Relaxed crystal structures

Tl2Cu2S3 (Pnma), relaxed in r2SCAN:
{"group": "Pnma", "cell": {"a": 12.509, "b": 3.981, "c": 12.446}, "sites": [["Tl", "4c", 0.0663, 0.25, 0.2555], ["Tl", "4c", 0.1752, 0.25, 0.5804], ["Cu", "4c", 0.2021, 0.25, 0.8498], ["Cu", "4c", 0.4256, 0.25, 0.4754], ["S", "4c", 0.1253, 0.25, 0.056], ["S", "4c", 0.3635, 0.25, 0.2953], ["S", "4c", 0.381, 0.25, 0.8793]]}
